Relaxed structures from a DFT study of a free-standing (001) film of 6 cation layers cut from tetragonal (P42/nmc) Hf0.5Zr0.5O2; indexed on a 3.6 × 3.6 × 5.2 Å cell, Hf and Zr in alternate planes, with 2 HCl taken up on each face per 26 Å² cell

They can include metastable forms, forms that only their symmetry keeps from distorting, and reference structures, such as a clean host or a free molecule. Many lattices were held, and may come from another functional. Learned potentials proposed many of the starting structures, and made any amorphous part.

A film (4 Cl, 4 H, 6 Hf, 24 O and 6 Zr atoms), relaxed in r2SCAN+rVV10:
44
Lattice="5.0628 0 0 0 5.0632 0 0 0 31.6" pbc="T T F"
Cl 1.837 4.39 7.024
Cl 4.331 1.787 7.179
H 1.925 2.022 7.621
H 4.517 4.432 7.606
O 1.777 1.838 8.563
O 4.34 4.292 8.55
Zr 2.574 0.051 9.286
Hf 0.03 2.566 9.413
O 3.834 1.289 10.37
O 1.345 3.899 10.354
O 1.242 1.339 10.883
O 3.874 3.782 10.884
Hf 0.031 0.033 11.908
Zr 2.563 2.564 11.917
O 1.26 3.807 12.947
O 3.816 1.271 12.951
O 1.269 1.275 13.467
O 3.805 3.801 13.469
Zr 2.548 0.017 14.508
Hf 0.016 2.548 14.5
O 3.819 1.291 15.541
O 1.275 3.803 15.54
O 1.273 1.272 16.06
O 3.82 3.822 16.059
Hf 0.016 0.017 17.101
Zr 2.547 2.549 17.091
O 3.805 1.269 18.131
O 1.268 3.806 18.133
O 3.815 3.803 18.65
O 1.259 1.274 18.653
Zr 2.56 0.029 19.685
Hf 0.028 2.562 19.692
O 3.872 1.248 20.716
O 1.239 3.867 20.717
O 1.342 1.363 21.247
O 3.831 3.818 21.23
Hf 0.027 0.031 22.187
Zr 2.571 2.579 22.314
O 1.773 4.365 23.038
O 4.337 1.757 23.05
H 4.514 1.897 23.994
H 1.921 4.549 23.98
Cl 4.327 4.314 24.421
Cl 1.834 1.854 24.576
